Relaxed structures from a DFT study of Co substituting for Sc at the Σ3 (112)[1-10] symmetric tilt grain boundary in L12 Al3Sc

They can include metastable forms and reference structures, such as a clean host or a free molecule. Learned potentials proposed many of the starting structures, and made any amorphous part.

A periodic cell (Al180CoSc59, net moment 1.2 μB), relaxed in r2SCAN with the first 40 atoms held:
240
Lattice="11.5587 7.0782 0 -11.5587 7.0782 0 0 0 25.6101" pbc="T T T"
Sc 0 2.244 0.125
Sc 0 9.322 0.125
Al -7.167 4.613 0.354
Al -4.392 4.613 0.354
Al 4.392 4.613 0.354
Al 7.167 4.613 0.354
Al -1.486 4.699 0.416
Al 1.485 4.699 0.416
Al -1.486 11.777 0.416
Al 1.485 11.777 0.416
Sc -2.957 2.21 0.86
Sc 2.957 2.21 0.86
Al -5.78 9.195 0.866
Al 5.779 9.195 0.866
Sc -2.957 9.288 0.86
Sc 2.957 9.288 0.86
Al -10.169 7.025 1.826
Al -1.39 7.025 1.826
Al 1.39 7.025 1.826
Al 10.169 7.025 1.826
Al -7.186 6.944 1.862
Al -4.374 6.944 1.862
Al 4.373 6.943 1.862
Al 7.185 6.943 1.862
Al -5.78 4.835 23.697
Sc -2.883 4.805 23.654
Sc 2.883 4.805 23.654
Al 5.779 4.835 23.697
Sc -2.883 11.883 23.654
Sc 2.883 11.883 23.654
Al 0 4.733 23.753
Al 0 11.811 23.753
Al -9.997 7.127 24.718
Al -1.562 7.127 24.718
Al 1.562 7.127 24.718
Al 9.997 7.127 24.718
Al -7.208 7.172 24.718
Al -4.351 7.172 24.718
Al 4.351 7.172 24.718
Al 7.208 7.172 24.718
Al -2.901 4.574 2.746
Al 2.899 4.571 2.743
Al -2.901 11.651 2.74
Al 2.901 11.651 2.744
Sc -5.781 4.564 2.778
Sc 0 4.618 2.779
Sc 5.777 4.562 2.773
Sc 0.001 11.694 2.775
Al -1.424 2.222 3.406
Al 1.421 2.222 3.409
Al -1.424 9.298 3.407
Al 1.422 9.301 3.411
Al -7.225 9.279 3.47
Al -4.337 9.28 3.47
Al 4.334 9.28 3.47
Al 7.221 9.282 3.469
Sc 8.675 6.97 4.349
Al 0.001 14.063 4.349
Sc -8.675 6.967 4.357
Al -5.782 6.962 4.355
Sc -2.886 6.968 4.361
Al -0.003 6.984 4.351
Sc 2.879 6.967 4.354
Al 5.776 6.965 4.35
Al -7.227 4.614 5.232
Al -4.334 4.615 5.23
Al -1.447 4.625 5.225
Al 1.44 4.623 5.223
Al 4.327 4.611 5.22
Al 7.223 4.613 5.211
Al -1.443 11.702 5.209
Al 1.446 11.701 5.221
Al -2.884 2.259 5.983
Sc -0.002 2.26 5.976
Al 2.879 2.254 5.991
Sc -5.783 9.317 5.998
Al -2.885 9.33 5.982
Sc -0.004 9.338 5.977
Al 2.876 9.335 5.989
Sc 5.774 9.32 5.996
Al 4.319 6.957 6.85
Al 7.229 6.966 6.84
Al -10.119 6.969 6.871
Al -7.237 6.955 6.865
Al -4.332 6.956 6.863
Al -1.442 6.969 6.874
Al 1.433 6.97 6.871
Al 10.121 6.976 6.856
Al 5.773 4.599 7.723
Sc -2.892 11.695 7.709
Al 0 11.702 7.738
Al -5.784 4.593 7.757
Sc -2.897 4.615 7.77
Al -0.005 4.619 7.754
Sc 2.887 4.612 7.759
Sc 2.887 11.689 7.772
Al -1.436 2.247 8.479
Al 1.433 2.245 8.485
Al -7.234 9.302 8.477
Al -4.339 9.315 8.47
Al -1.434 9.337 8.479
Al 1.426 9.325 8.485
Al 4.323 9.303 8.472
Al 7.225 9.303 8.469
Sc -5.785 6.951 9.342
Sc 5.77 6.956 9.312
Al 8.651 6.957 9.349
Al -8.664 6.951 9.395
Al -2.907 6.964 9.395
Sc -0.005 6.984 9.411
Al 2.896 6.955 9.382
Sc -0.005 14.063 9.4
Al 7.172 4.648 10.319
Al -1.502 11.777 10.33
Al -1.507 4.705 10.395
Al 1.487 4.692 10.372
Al 1.472 11.767 10.401
Al -7.202 4.658 10.485
Al -4.362 4.669 10.502
Al 4.35 4.66 10.462
Sc -2.896 9.387 10.847
Sc -2.89 2.258 10.851
Sc 2.887 2.272 10.864
Al -5.776 9.311 10.905
Sc 2.879 9.348 10.854
Al 5.78 9.316 10.896
Al -0.006 2.346 10.95
Al -0.015 9.417 10.963
Al 7.231 6.891 11.887
Al -10.02 7.016 11.925
Al -7.213 6.982 11.922
Al -4.355 7.015 11.929
Al 1.562 7.032 11.916
Al 4.374 6.975 11.905
Al 9.929 6.976 11.91
Al -1.557 7.06 11.93
Co -3.019 11.738 12.401
Sc 0.002 4.831 12.939
Sc -0.127 11.92 12.966
Al -1.48 2.331 13.227
Al 1.488 2.372 13.231
Al -7.108 9.546 13.169
Al 1.456 9.477 13.225
Al 4.398 9.54 13.165
Al 7.177 9.461 13.173
Al -4.32 9.699 13.193
Al -1.568 9.553 13.25
Sc 3.017 4.873 13.645
Al 6.018 4.978 13.649
Sc -2.965 4.855 13.657
Al -5.779 4.955 13.668
Sc 2.945 11.945 13.66
Al -10.212 7.116 14.626
Al -1.402 7.14 14.63
Al 1.395 7.13 14.621
Al 10.122 7.08 14.633
Al 4.459 7.193 14.643
Al -7.172 7.212 14.662
Al -4.345 7.242 14.657
Al 7.269 7.166 14.692
Al 2.923 2.518 15.545
Al 2.903 9.581 15.542
Al -2.889 2.492 15.551
Sc 0.016 2.466 15.592
Sc 0.005 9.517 15.601
Sc -5.77 9.579 15.612
Al -2.893 9.598 15.597
Sc 5.784 9.592 15.59
Al -1.411 4.856 16.2
Al 1.442 4.859 16.204
Al -1.444 11.915 16.174
Al 1.403 11.926 16.205
Al -7.223 4.873 16.272
Al -4.333 4.874 16.267
Al 4.376 4.871 16.278
Al 7.275 4.862 16.253
Sc -8.678 7.187 17.147
Sc 2.91 7.183 17.138
Al -0.001 0.086 17.155
Al -5.772 7.184 17.158
Sc -2.877 7.174 17.176
Al 0.01 7.16 17.154
Al 5.808 7.188 17.163
Sc 8.691 7.192 17.196
Al -1.434 2.455 18.03
Al 1.455 2.455 18.032
Al -7.222 9.543 18.042
Al -1.43 9.521 18.042
Al 1.454 9.528 18.029
Al 4.338 9.54 18.031
Al 7.232 9.543 18.036
Al -4.332 9.532 18.053
Sc -5.773 4.837 18.802
Al -2.876 4.818 18.796
Sc 0.004 4.816 18.777
Al 2.889 4.824 18.786
Sc 5.785 4.836 18.815
Al -2.872 11.894 18.794
Sc 0.011 11.892 18.791
Al 2.887 11.902 18.79
Al -10.112 7.188 19.674
Al -7.23 7.2 19.665
Al -4.324 7.199 19.673
Al -1.43 7.186 19.68
Al 1.449 7.184 19.671
Al 4.331 7.202 19.663
Al 7.234 7.199 19.672
Al 10.131 7.185 19.682
Sc -2.888 2.465 20.57
Al 0.007 2.459 20.557
Sc 2.898 2.471 20.574
Sc -2.888 9.545 20.572
Al 0.006 9.533 20.558
Sc 2.896 9.548 20.571
Al -5.776 9.561 20.564
Al 5.782 9.564 20.559
Al -1.428 4.832 21.285
Al 1.435 4.835 21.282
Al -7.226 4.858 21.277
Al -4.327 4.856 21.276
Al 4.331 4.859 21.28
Al 7.234 4.857 21.279
Al -1.427 11.908 21.288
Al 1.436 11.912 21.286
Sc -5.778 7.205 22.146
Sc 5.782 7.206 22.142
Sc 0.003 0.096 22.213
Al -8.654 7.203 22.19
Al -2.9 7.201 22.189
Sc 0.005 7.173 22.215
Al 2.906 7.202 22.188
Al 8.658 7.202 22.192
Al -1.492 2.383 23.179
Al 1.494 2.382 23.18
Al -1.492 9.461 23.178
Al 1.495 9.461 23.179
Al -7.2 9.494 23.291
Al -4.358 9.494 23.285
Al 4.36 9.494 23.29
Al 7.199 9.495 23.289

A periodic cell (Al180CoSc59, net moment 1.2 μB), relaxed in r2SCAN with the first 40 atoms held:
240
Lattice="11.5587 7.0782 0 -11.5587 7.0782 0 0 0 25.6101" pbc="T T T"
Sc 0 2.244 0.125
Sc 0 9.322 0.125
Al -7.167 4.613 0.354
Al -4.392 4.613 0.354
Al 4.392 4.613 0.354
Al 7.167 4.613 0.354
Al -1.486 4.699 0.416
Al 1.485 4.699 0.416
Al -1.486 11.777 0.416
Al 1.485 11.777 0.416
Sc -2.957 2.21 0.86
Sc 2.957 2.21 0.86
Al -5.78 9.195 0.866
Al 5.779 9.195 0.866
Sc -2.957 9.288 0.86
Sc 2.957 9.288 0.86
Al -10.169 7.025 1.826
Al -1.39 7.025 1.826
Al 1.39 7.025 1.826
Al 10.169 7.025 1.826
Al -7.186 6.944 1.862
Al -4.374 6.944 1.862
Al 4.373 6.943 1.862
Al 7.185 6.943 1.862
Al -5.78 4.835 23.697
Sc -2.883 4.805 23.654
Sc 2.883 4.805 23.654
Al 5.779 4.835 23.697
Sc -2.883 11.883 23.654
Sc 2.883 11.883 23.654
Al 0 4.733 23.753
Al 0 11.811 23.753
Al -9.997 7.127 24.718
Al -1.562 7.127 24.718
Al 1.562 7.127 24.718
Al 9.997 7.127 24.718
Al -7.208 7.172 24.718
Al -4.351 7.172 24.718
Al 4.351 7.172 24.718
Al 7.208 7.172 24.718
Al -2.9 4.573 2.746
Al 2.903 4.573 2.749
Al 2.899 11.653 2.744
Sc -5.78 4.562 2.783
Sc 0.002 4.618 2.78
Sc 5.779 4.577 2.804
Al -2.903 11.657 2.752
Sc -0.005 11.697 2.781
Al -1.427 2.218 3.412
Al 1.419 2.222 3.411
Al -1.423 9.298 3.41
Al 1.42 9.301 3.408
Al -7.221 9.284 3.474
Al -4.339 9.285 3.475
Al 4.33 9.279 3.471
Al 7.225 9.277 3.477
Sc -8.675 6.972 4.36
Al -5.78 6.969 4.355
Sc -2.887 6.969 4.36
Al -0.001 6.983 4.355
Sc 2.882 6.97 4.358
Al 5.774 6.966 4.386
Sc 8.666 6.967 4.378
Al -0.006 14.062 4.356
Al -7.228 4.624 5.231
Al -4.331 4.617 5.233
Al -1.447 4.623 5.226
Al 1.445 4.625 5.225
Al -1.448 11.703 5.232
Al 1.442 11.703 5.222
Al 4.341 4.635 5.262
Al 7.216 4.633 5.266
Al -2.9 2.249 6.007
Sc -0.017 2.252 5.985
Al 2.886 2.259 5.992
Sc -5.776 9.333 6.008
Al -2.881 9.334 5.993
Sc 0.012 9.33 5.978
Al 2.89 9.341 5.99
Sc 5.774 9.344 5.973
Al -10.124 6.971 6.869
Al -7.229 6.961 6.861
Al -4.326 6.956 6.862
Al -1.437 6.967 6.867
Al 1.457 6.967 6.876
Al 4.374 6.971 6.941
Al 10.094 6.964 6.887
Al 7.152 6.954 6.976
Sc 2.876 4.603 7.75
Al -0.003 11.696 7.746
Al -5.786 4.574 7.758
Sc -2.901 4.602 7.771
Al 0 4.621 7.75
Sc -2.888 11.676 7.77
Sc 2.888 11.702 7.76
Al 5.774 4.663 7.858
Al -1.448 2.234 8.476
Al 1.436 2.243 8.478
Al 7.172 9.232 8.483
Al -7.221 9.309 8.468
Al -4.326 9.294 8.473
Al -1.427 9.313 8.468
Al 1.442 9.327 8.469
Al 4.343 9.275 8.467
Sc -5.777 6.929 9.333
Al -2.902 6.947 9.38
Al 8.593 6.938 9.407
Al -8.652 6.965 9.384
Sc 0.015 6.984 9.399
Al 3.046 6.968 9.381
Sc -0.009 14.063 9.401
Co 6.109 6.554 9.521
Al -1.492 4.698 10.358
Al 1.532 4.723 10.355
Al 4.427 4.698 10.407
Al -1.489 11.774 10.371
Al 1.499 11.79 10.356
Al -7.19 4.644 10.487
Al -4.368 4.634 10.508
Al 7.228 4.634 10.515
Sc -2.858 2.281 10.841
Sc 2.898 2.301 10.843
Al 5.768 9.073 10.789
Sc -2.869 9.344 10.838
Sc 2.857 9.379 10.838
Al 0.013 2.353 10.933
Al -5.771 9.316 10.885
Al 0.004 9.424 10.932
Al -9.986 7.036 11.898
Al -7.203 6.987 11.903
Al -4.342 6.981 11.904
Al -1.554 7.02 11.898
Al 1.599 7.029 11.884
Al 4.391 6.956 11.854
Al 7.211 6.954 11.866
Al 9.989 7.024 11.903
Sc 0.024 4.828 12.882
Sc 0.014 11.903 12.903
Al -4.378 9.529 13.149
Al 4.414 9.509 13.105
Al 7.154 9.517 13.104
Al -1.467 2.369 13.209
Al 1.495 2.372 13.212
Al -1.473 9.445 13.21
Al 1.489 9.44 13.21
Al -7.153 9.519 13.158
Sc -2.955 4.841 13.632
Al -5.77 4.943 13.633
Sc 2.98 4.858 13.623
Al 5.797 4.963 13.629
Sc -2.948 11.939 13.639
Sc 2.973 11.918 13.631
Al -10.164 7.116 14.612
Al -1.374 7.113 14.61
Al 1.408 7.116 14.609
Al 10.174 7.125 14.618
Al -7.176 7.198 14.65
Al -4.364 7.198 14.649
Al 4.387 7.205 14.642
Al 7.194 7.208 14.649
Al -2.897 2.49 15.527
Al 2.91 2.497 15.537
Al -2.892 9.576 15.536
Al 2.911 9.567 15.53
Sc 5.786 9.584 15.549
Sc 0.006 2.451 15.574
Sc 0.01 9.527 15.572
Sc -5.769 9.587 15.572
Al -1.42 4.843 16.201
Al 1.432 4.851 16.193
Al -1.414 11.928 16.2
Al 1.433 11.923 16.198
Al -7.218 4.861 16.256
Al -4.328 4.863 16.254
Al 4.341 4.87 16.258
Al 7.235 4.872 16.259
Al 0.007 0.086 17.145
Sc -8.668 7.178 17.148
Al -5.772 7.185 17.144
Sc -2.878 7.18 17.146
Al 0.007 7.162 17.142
Al 5.787 7.19 17.143
Sc 2.89 7.18 17.15
Sc 8.682 7.183 17.153
Al 1.45 2.447 18.017
Al -1.443 2.452 18.015
Al -7.222 9.538 18.02
Al -4.326 9.538 18.022
Al -1.439 9.527 18.016
Al 1.453 9.528 18.015
Al 4.338 9.539 18.015
Al 7.231 9.54 18.017
Sc -5.776 4.835 18.79
Al -2.877 4.818 18.782
Sc 0.006 4.814 18.771
Al 2.887 4.818 18.78
Sc 5.784 4.836 18.791
Al -2.877 11.895 18.782
Sc 0.006 11.893 18.772
Al 2.886 11.896 18.782
Al -10.115 7.184 19.666
Al -7.227 7.197 19.655
Al -4.322 7.197 19.654
Al -1.435 7.184 19.664
Al 1.444 7.184 19.665
Al 4.331 7.198 19.654
Al 7.235 7.199 19.654
Al 10.123 7.186 19.666
Al 0.002 2.456 20.546
Al 0.004 9.534 20.545
Al -5.776 9.563 20.547
Al 5.782 9.563 20.543
Sc -2.891 2.466 20.561
Sc 2.896 2.465 20.56
Sc -2.889 9.544 20.559
Sc 2.897 9.543 20.561
Al -1.43 4.831 21.279
Al 1.434 4.831 21.278
Al -7.226 4.856 21.272
Al -4.327 4.856 21.27
Al 4.332 4.856 21.272
Al 7.233 4.856 21.27
Al -1.429 11.908 21.279
Al 1.434 11.909 21.279
Sc -5.776 7.207 22.136
Sc 5.782 7.207 22.135
Sc 0.001 0.095 22.207
Al -8.654 7.201 22.185
Al -2.9 7.2 22.183
Sc 0.003 7.173 22.205
Al 2.904 7.2 22.185
Al 8.658 7.201 22.185
Al -1.492 2.383 23.174
Al 1.494 2.382 23.174
Al -1.492 9.461 23.172
Al 1.493 9.461 23.173
Al -7.199 9.494 23.279
Al -4.358 9.495 23.277
Al 4.359 9.493 23.285
Al 7.2 9.494 23.283

A periodic cell (Al180CoSc59), relaxed in r2SCAN with the first 40 atoms held:
240
Lattice="11.5587 7.0782 0 -11.5587 7.0782 0 0 0 25.6101" pbc="T T T"
Sc 0 2.244 0.125
Sc 0 9.322 0.125
Al -7.167 4.613 0.354
Al -4.392 4.613 0.354
Al 4.392 4.613 0.354
Al 7.167 4.613 0.354
Al -1.486 4.699 0.416
Al 1.485 4.699 0.416
Al -1.486 11.777 0.416
Al 1.485 11.777 0.416
Sc -2.957 2.21 0.86
Sc 2.957 2.21 0.86
Al -5.78 9.195 0.866
Al 5.779 9.195 0.866
Sc -2.957 9.288 0.86
Sc 2.957 9.288 0.86
Al -10.169 7.025 1.826
Al -1.39 7.025 1.826
Al 1.39 7.025 1.826
Al 10.169 7.025 1.826
Al -7.186 6.944 1.862
Al -4.374 6.944 1.862
Al 4.373 6.943 1.862
Al 7.185 6.943 1.862
Al -5.78 4.835 23.697
Sc -2.883 4.805 23.654
Sc 2.883 4.805 23.654
Al 5.779 4.835 23.697
Sc -2.883 11.883 23.654
Sc 2.883 11.883 23.654
Al 0 4.733 23.753
Al 0 11.811 23.753
Al -9.997 7.127 24.718
Al -1.562 7.127 24.718
Al 1.562 7.127 24.718
Al 9.997 7.127 24.718
Al -7.208 7.172 24.718
Al -4.351 7.172 24.718
Al 4.351 7.172 24.718
Al 7.208 7.172 24.718
Al 2.902 4.559 2.748
Al 2.901 11.639 2.749
Sc -5.779 4.556 2.78
Al -2.9 4.571 2.753
Sc 0.001 4.608 2.78
Sc 5.781 4.555 2.782
Al -2.899 11.644 2.752
Sc -0.001 11.688 2.784
Al -1.427 2.211 3.418
Al 1.421 2.211 3.417
Al -1.427 9.292 3.427
Al 1.423 9.291 3.418
Al -7.222 9.269 3.475
Al -4.333 9.275 3.487
Al 4.337 9.269 3.476
Al 7.227 9.271 3.478
Al 5.781 6.945 4.36
Sc -8.675 6.952 4.36
Al -5.777 6.952 4.36
Sc -2.883 6.968 4.393
Al -0.002 6.974 4.356
Sc 2.883 6.952 4.358
Sc 8.675 6.95 4.375
Al -0.001 14.044 4.36
Al -7.222 4.595 5.237
Al -4.33 4.605 5.238
Al -1.447 4.615 5.233
Al 1.442 4.606 5.226
Al 4.335 4.593 5.236
Al 7.229 4.588 5.247
Al -1.445 11.678 5.245
Al 1.443 11.682 5.234
Al -2.881 2.242 5.997
Sc -0.012 2.237 5.979
Al 2.873 2.238 5.983
Sc -5.781 9.296 6.012
Al -2.883 9.324 6.046
Sc -0.003 9.318 5.993
Al 2.888 9.317 5.986
Sc 5.791 9.295 6.001
Al -10.128 6.939 6.88
Al -7.237 6.937 6.868
Al 4.335 6.929 6.864
Al 7.237 6.922 6.887
Al 10.118 6.933 6.902
Al -4.323 6.954 6.898
Al -1.447 6.97 6.91
Al 1.441 6.952 6.871
Al 5.789 4.537 7.787
Al -5.774 4.568 7.764
Sc -2.895 4.602 7.787
Al -0.009 4.601 7.754
Sc 2.899 4.586 7.773
Al -0.009 11.642 7.793
Sc -2.889 11.663 7.806
Sc 2.888 11.663 7.787
Al -1.439 2.217 8.48
Al 1.409 2.22 8.464
Al -7.253 9.269 8.459
Al 1.444 9.295 8.476
Al 4.351 9.272 8.456
Al 7.239 9.272 8.471
Al -4.284 9.284 8.605
Al -1.488 9.309 8.624
Sc -5.792 6.923 9.342
Al -8.669 6.939 9.389
Al 2.915 6.935 9.374
Sc 5.789 6.911 9.354
Al 8.66 6.899 9.441
Al -2.907 7.01 9.445
Sc 0.005 6.958 9.403
Sc -0.012 14.011 9.439
Al 1.465 4.695 10.351
Al -1.535 4.753 10.433
Al 1.525 11.751 10.424
Al 4.338 4.641 10.511
Al -7.176 4.658 10.507
Al -1.567 11.62 10.547
Al 7.213 4.536 10.577
Al -4.345 4.719 10.577
Sc -2.88 2.285 10.845
Sc 2.811 2.278 10.828
Al -5.892 9.275 10.817
Sc 2.951 9.33 10.825
Al -0.027 2.348 10.939
Al 5.81 9.315 10.884
Al 0.096 9.372 10.885
Al -7.237 7.004 11.907
Al 1.589 7.04 11.896
Al 4.387 6.977 11.92
Al 7.233 6.984 11.91
Al 10.004 7.039 11.931
Al -10.015 7.053 11.918
Al -4.346 7.152 11.939
Al -1.552 7.16 11.921
Al -4.427 9.808 12.829
Sc 0.04 4.832 12.918
Al -1.484 9.717 12.892
Sc 0.045 11.978 12.985
Al -7.179 9.554 13.098
Al -1.486 2.414 13.22
Al 1.476 2.384 13.223
Al 1.502 9.473 13.163
Al 4.407 9.543 13.152
Al 7.192 9.563 13.159
Al -5.812 4.925 13.591
Sc -2.958 4.964 13.634
Sc 2.977 4.867 13.658
Al 5.793 4.997 13.655
Co -2.978 8.218 13.675
Sc 2.944 11.936 13.654
Sc -2.934 12.03 13.699
Al -1.209 7.035 14.605
Al -10.17 7.145 14.64
Al -7.262 7.229 14.634
Al 1.447 7.153 14.597
Al 10.176 7.179 14.645
Al -4.617 7.054 14.709
Al 4.386 7.22 14.665
Al 7.189 7.241 14.666
Al -2.897 2.526 15.544
Al 2.91 2.516 15.538
Sc -5.746 9.591 15.49
Sc -0.023 9.559 15.493
Al 2.894 9.588 15.53
Al -2.888 9.689 15.532
Sc 0.005 2.469 15.589
Sc 5.778 9.585 15.583
Al -1.426 4.858 16.196
Al 1.423 4.874 16.186
Al 1.421 11.937 16.205
Al -1.416 11.956 16.213
Al -7.218 4.887 16.255
Al -4.332 4.854 16.279
Al 4.348 4.871 16.264
Al 7.227 4.888 16.271
Sc -2.887 7.224 17.045
Al 0.006 7.197 17.129
Al 0.002 0.107 17.163
Sc -8.684 7.196 17.165
Al -5.798 7.213 17.166
Sc 2.891 7.192 17.153
Al 5.78 7.199 17.159
Sc 8.675 7.208 17.162
Al -1.444 2.471 18.028
Al 1.45 2.467 18.025
Al 1.432 9.543 17.991
Al 4.326 9.55 18.024
Al -7.213 9.553 18.003
Al -4.327 9.561 17.988
Al -1.447 9.553 17.98
Al 7.223 9.553 18.033
Sc -5.789 4.844 18.801
Al -2.882 4.847 18.767
Sc 0.008 4.832 18.766
Al 2.885 4.831 18.783
Sc 5.78 4.847 18.796
Al -2.88 11.905 18.78
Sc 0.003 11.907 18.777
Al 2.878 11.907 18.785
Al -4.32 7.214 19.63
Al -1.447 7.203 19.633
Al -10.122 7.199 19.675
Al -7.23 7.211 19.658
Al 1.436 7.197 19.658
Al 4.327 7.21 19.661
Al 7.231 7.208 19.662
Al 10.121 7.198 19.672
Al -0.004 9.541 20.533
Al -5.776 9.566 20.534
Sc -2.895 2.478 20.561
Al 0.001 2.469 20.551
Sc 2.899 2.474 20.559
Sc -2.893 9.553 20.552
Sc 2.885 9.552 20.556
Al 5.776 9.571 20.555
Al -1.434 4.844 21.272
Al 1.432 4.84 21.278
Al -7.229 4.861 21.276
Al -4.327 4.868 21.266
Al 4.33 4.863 21.273
Al 7.23 4.858 21.272
Al -1.432 11.913 21.28
Al 1.431 11.916 21.281
Sc -5.775 7.213 22.129
Sc 5.78 7.209 22.138
Sc 0 0.099 22.209
Al -8.654 7.206 22.189
Al -2.902 7.206 22.177
Sc -0.003 7.18 22.195
Al 2.901 7.205 22.185
Al 8.656 7.206 22.185
Al -1.494 2.385 23.174
Al 1.493 2.385 23.174
Al -1.494 9.463 23.17
Al 1.491 9.462 23.172
Al -7.199 9.495 23.282
Al -4.359 9.496 23.278
Al 4.357 9.495 23.282
Al 7.198 9.496 23.283
